Relaxed crystal structures

Li2(BF4)F (C2/c), relaxed in r2SCAN:
{"group": "C2/c", "cell": {"a": 8.483, "b": 10.184, "c": 5.425, "beta": 117.18}, "sites": [["Li", "8f", 0.1165, 0.0894, 0.0759], ["B", "4e", 0, 0.3473, 0.75], ["F", "4e", 0, 0.0073, 0.25], ["F", "8f", 0.0632, 0.2669, 0.987], ["F", "8f", 0.138, 0.4257, 0.7609]]}
